Relaxed surfaces of Rh2BiTe3 (P-3m1)

Miller indices refer to the conventional cell with roughly a = 8.0 Å, c = 5.4 Å. A slab's termination, or an adsorbate's site, needn't be the most stable one. Unless it was free, the lattice is the bulk crystal's, which may come from another functional.

A (10-11) slab (6 Bi, 12 Rh and 18 Te atoms), relaxed in r2SCAN+D4 with the first 16 atoms held:
36
Lattice="7.8227 0 0 3.9113 8.761 0 0 0 28.8981" pbc="T T F"
Te 1.936 1.818 11.526
Te 5.887 1.818 11.526
Te 3.911 4.44 12.925
Bi 7.823 4.535 13.077
Rh 3.911 1.806 13.31
Rh 7.823 1.806 13.31
Bi 3.911 7.838 13.543
Te 7.823 7.933 13.695
Te 1.936 1.795 15.095
Te 5.887 1.795 15.095
Rh 5.867 7.948 15.458
Rh 9.778 7.948 15.458
Te 5.887 5.34 15.821
Te 9.759 5.34 15.821
Te 3.911 7.963 17.221
Bi 7.823 8.058 17.372
Te 5.765 6.982 7.574
Te 9.881 6.982 7.574
Rh 7.823 6.994 9.145
Bi 3.911 3.769 9.263
Rh 3.911 6.352 9.257
Te 7.823 4.443 9.418
Te 5.851 7.043 10.907
Te 9.794 7.043 10.907
Rh 2.004 4.471 11.132
Rh 5.819 4.471 11.132
Bi 7.823 2.587 17.618
Rh 7.823 5.298 17.714
Rh 3.911 5.292 17.761
Te 3.911 2.596 17.865
Rh 1.96 3.586 19.268
Rh 5.862 3.586 19.268
Te 5.886 6.058 19.435
Te 9.759 6.058 19.435
Te 7.823 2.631 20.717
Bi 3.911 2.659 20.864

A (02-21) slab (8 Bi, 16 Rh and 24 Te atoms), relaxed in r2SCAN+D4 with the first 24 atoms held:
48
Lattice="7.8227 0 0 -3.9113 13.0128 0 0 0 23.6543" pbc="T T F"
Te 1.975 6.509 10.122
Te 5.847 6.509 10.122
Bi 3.911 0.148 10.224
Te 3.911 12.997 10.151
Rh 0 4.743 10.381
Rh 3.911 4.743 10.381
Rh -1.956 11.249 10.381
Rh 1.956 11.249 10.381
Bi 3.911 9.338 10.538
Te 1.975 2.977 10.64
Te 5.847 2.977 10.64
Te 0 9.501 10.611
Te 0 4.728 13.043
Te -1.975 11.252 13.014
Te 1.975 11.252 13.014
Bi 3.911 4.891 13.116
Rh 1.956 2.979 13.273
Rh 5.867 2.979 13.273
Rh 0 9.486 13.273
Rh 3.911 9.486 13.273
Bi 0 1.068 13.43
Te 3.911 1.231 13.503
Te -1.975 7.72 13.532
Te 1.975 7.72 13.532
Te 2.018 1.732 7.071
Te 5.804 1.732 7.071
Bi 0 8.169 7.513
Te 3.911 8.261 7.48
Rh 0 0.12 7.623
Rh 2.067 6.479 7.619
Rh 5.755 6.479 7.619
Rh 3.911 0.05 7.653
Bi 3.911 4.285 7.699
Te 0 4.769 7.664
Te -1.968 11.317 7.71
Te 1.968 11.317 7.71
Te 1.968 2.912 15.944
Te 5.855 2.912 15.944
Rh 3.911 1.096 16.032
Rh 0 1.166 16.002
Rh -2.067 7.75 16.036
Rh 2.067 7.75 16.036
Te 0 9.46 15.99
Bi 3.911 9.944 15.956
Bi 0 6.06 16.141
Te 3.911 5.968 16.175
Te -2.018 12.496 16.584
Te 2.018 12.496 16.584

A (10-12) slab (8 Bi, 16 Rh and 24 Te atoms), relaxed in r2SCAN+D4 with the first 22 atoms held:
48
Lattice="7.8227 0 0 0 14.6438 0 0 0 27.0199" pbc="T T F"
Rh 0 4.215 11.503
Rh 3.911 4.215 11.503
Te 0 6.846 11.907
Bi 3.911 6.892 12.08
Te 1.936 13.125 12.37
Te 5.887 13.125 12.37
Rh 1.956 1.081 12.788
Rh 5.867 1.081 12.788
Te 1.975 3.68 13.205
Te 5.847 3.68 13.205
Bi 0 9.913 13.495
Te 3.911 9.959 13.668
Rh 0 12.59 14.073
Rh 3.911 12.59 14.073
Te 3.911 0.577 14.477
Bi 0 0.624 14.65
Te 1.975 6.856 14.94
Te 5.847 6.856 14.94
Rh 1.956 9.456 15.358
Rh 5.867 9.456 15.358
Te 1.936 12.056 15.775
Te 5.887 12.056 15.775
Te 1.86 10.843 7.529
Te 5.963 10.843 7.529
Bi 0 7.284 8.223
Te 3.911 7.876 8.557
Rh 0 9.758 8.953
Rh 3.911 10.396 9.042
Te 1.958 4.737 9.789
Te 5.865 4.737 9.789
Rh 1.913 7.39 10.207
Rh 5.909 7.39 10.207
Te 1.936 9.922 10.738
Te 5.886 9.922 10.738
Bi 3.911 1.571 10.978
Te 0 1.602 11.054
Bi 3.911 3.726 15.845
Te 0 3.632 16.104
Rh 3.911 6.32 16.742
Rh 0 6.28 16.772
Te 0 8.979 17.068
Bi 3.911 9.072 17.186
Rh 1.955 4.216 17.718
Rh 5.867 4.216 17.718
Te 1.966 6.533 18.587
Te 5.857 6.533 18.587
Te 3.911 2.933 18.873
Bi 0 2.943 19.037

A (11-22) slab (10 Bi, 20 Rh and 30 Te atoms), relaxed in r2SCAN+D4 with the first 24 atoms held:
60
Lattice="9.5945 0 0 0 13.5493 0 0 0 27.0451" pbc="T T F"
Bi 5.535 9.033 11.759
Te 5.638 2.281 11.904
Rh 8.027 3.387 11.891
Te 0.822 4.494 11.878
Rh 8.027 10.162 11.891
Bi 0.925 11.291 12.022
Rh 6.433 0 13.023
Te 8.838 1.14 12.999
Te 4.059 5.634 13.025
Rh 6.433 6.775 13.023
Te 8.806 7.915 13.021
Te 4.028 12.409 13.047
Bi 2.346 2.258 14.024
Te 7.228 11.268 14.142
Rh 4.838 3.387 14.155
Te 2.449 9.055 14.168
Rh 4.838 10.162 14.155
Bi 7.33 4.516 14.287
Rh 3.244 0 15.288
Te 5.617 1.14 15.286
Te 0.839 5.634 15.312
Rh 3.244 6.775 15.288
Te 5.649 7.915 15.263
Te 0.87 12.409 15.289
Bi 2.916 8.613 7.708
Te 3.19 1.97 7.868
Te 0.276 5.315 8.36
Te 0.753 12.459 8.415
Rh 3.087 13.195 8.932
Rh 2.432 6.421 9.03
Te 4.307 10.832 9.15
Bi 8.814 2.322 9.544
Rh 1.731 3.479 9.618
Te 8.896 9.103 9.613
Rh 1.649 10.35 9.626
Bi 4.108 4.661 9.964
Rh 0.091 6.797 10.733
Te 7.195 12.414 10.743
Te 2.315 1.206 10.795
Te 7.248 5.644 10.764
Rh 0.012 13.506 10.752
Te 2.351 8.107 10.888
Bi 8.618 9.157 16.092
Te 8.939 2.146 16.402
Rh 1.695 3.322 16.359
Te 4.047 4.525 16.441
Rh 1.536 10.057 16.478
Bi 3.996 11.285 16.506
Te 7.359 5.607 17.433
Rh 0.077 6.997 17.442
Te 2.468 1.111 17.585
Te 2.532 7.866 17.593
Rh 0.081 13.424 17.575
Te 7.157 12.622 17.967
Rh 8.757 10.684 18.268
Rh 8.002 3.305 18.434
Bi 0.685 4.589 18.6
Te 1.476 11.503 18.769
Te 8.472 8.426 19.305
Te 8.362 1.056 19.661

A (01-11) slab (6 Bi, 12 Rh and 18 Te atoms), relaxed in r2SCAN+D4 with the first 12 atoms held:
36
Lattice="7.8227 0 0 -3.9113 8.761 0 0 0 26.02" pbc="T T F"
Bi 3.911 7.808 11.526
Te 0 7.938 11.648
Rh 1.956 0.903 12.008
Rh 5.867 0.903 12.008
Te 0 2.629 12.368
Bi 3.911 2.759 12.491
Te -1.975 5.293 13.818
Te 1.975 5.293 13.818
Rh 0 7.045 14.156
Rh 3.911 7.045 14.156
Te 1.936 0.036 14.494
Te 5.887 0.036 14.494
Te 0 4.234 7.241
Bi 3.911 4.582 7.37
Rh -1.663 6.124 7.913
Rh 1.663 6.124 7.913
Te 3.911 7.616 8.107
Bi 0 8.068 8.593
Te 1.961 1.79 9.51
Te 5.861 1.79 9.51
Rh 3.911 3.528 9.913
Rh 0 3.566 9.886
Te -1.971 5.228 10.286
Te 1.971 5.228 10.286
Bi 0 2.591 15.61
Te 3.911 2.813 15.987
Rh -1.886 4.442 16.363
Rh 1.886 4.442 16.363
Te 0 6.272 16.67
Bi 3.911 6.298 16.768
Te 1.863 0.264 18.121
Te 5.96 0.264 18.121
Rh 0 2.054 18.111
Rh 3.911 1.846 18.322
Te 1.999 3.632 18.879
Te 5.823 3.632 18.879

A (12-32) slab (12 Bi, 24 Rh and 36 Te atoms), relaxed in r2SCAN+D4 with the first 28 atoms held:
72
Lattice="9.5945 0 0 -3.1617 16.2985 0 0 0 26.1836" pbc="T T F"
Te 4.059 0.352 10.995
Te 7.244 8.514 11.014
Te 0.849 10.07 11.29
Bi 7.33 1.982 11.423
Rh 0.055 7.552 11.628
Rh 3.271 15.701 11.628
Bi 2.374 13.122 11.832
Te -0.74 5.034 11.965
Te 2.46 6.59 12.241
Te 5.644 14.752 12.26
Rh 1.649 4.107 12.569
Rh 4.866 12.256 12.569
Te 0.839 1.623 12.897
Te 4.087 9.76 12.878
Te 4.039 3.18 13.173
Bi 7.358 11.39 13.306
Rh 3.244 0.661 13.51
Rh 6.46 8.811 13.51
Bi 5.563 6.231 13.715
Te -0.713 14.442 13.847
Te -0.761 7.862 14.143
Te 2.487 15.998 14.124
Rh 8.055 5.365 14.452
Rh 1.677 13.515 14.452
Te 7.276 2.869 14.761
Te 0.866 11.031 14.779
Te 4.066 12.587 15.056
Bi 0.952 4.5 15.188
Te 4.248 6.323 7.413
Te -1.853 13.908 7.433
Rh 6.497 5.176 8.117
Te 5.69 2.724 8.198
Bi -1.242 9.952 8.202
Rh -0.103 12.299 8.234
Te 8.791 4.02 8.252
Te 2.406 12.082 8.664
Rh 1.404 9.763 8.828
Rh 7.957 1.641 8.941
Te 0.785 0.706 9.091
Te 0.862 7.137 9.137
Te 4.116 15.398 9.119
Bi 3.885 8.593 9.304
Rh 6.539 14.492 9.768
Bi 2.114 3.407 9.928
Rh 3.168 5.949 9.858
Te 5.701 11.977 10.089
Te -0.717 13.483 10.429
Te 5.637 5.33 10.475
Rh 4.72 2.92 10.648
Rh -1.49 11.034 10.753
Rh 0.035 1.952 15.398
Rh 3.24 10.042 15.404
Te 2.635 7.467 15.5
Bi 5.547 15.669 15.468
Te 2.412 0.919 16.016
Te 5.685 9.085 16.017
Rh 4.962 6.549 16.254
Rh -1.567 14.739 16.328
Te -2.013 12.118 16.8
Te 4.112 4.101 16.85
Te 7.274 5.586 17.039
Bi 0.883 13.822 17.019
Bi -0.584 8.567 17.2
Rh 0.334 11.038 17.25
Rh 6.578 2.971 17.265
Rh 1.966 8.54 17.654
Rh 8.095 0.475 17.809
Te 5.57 0.63 17.779
Te -0.479 2.748 17.912
Te 2.823 10.893 18.02
Te 6.629 15.06 18.534
Bi 3.389 6.553 18.626
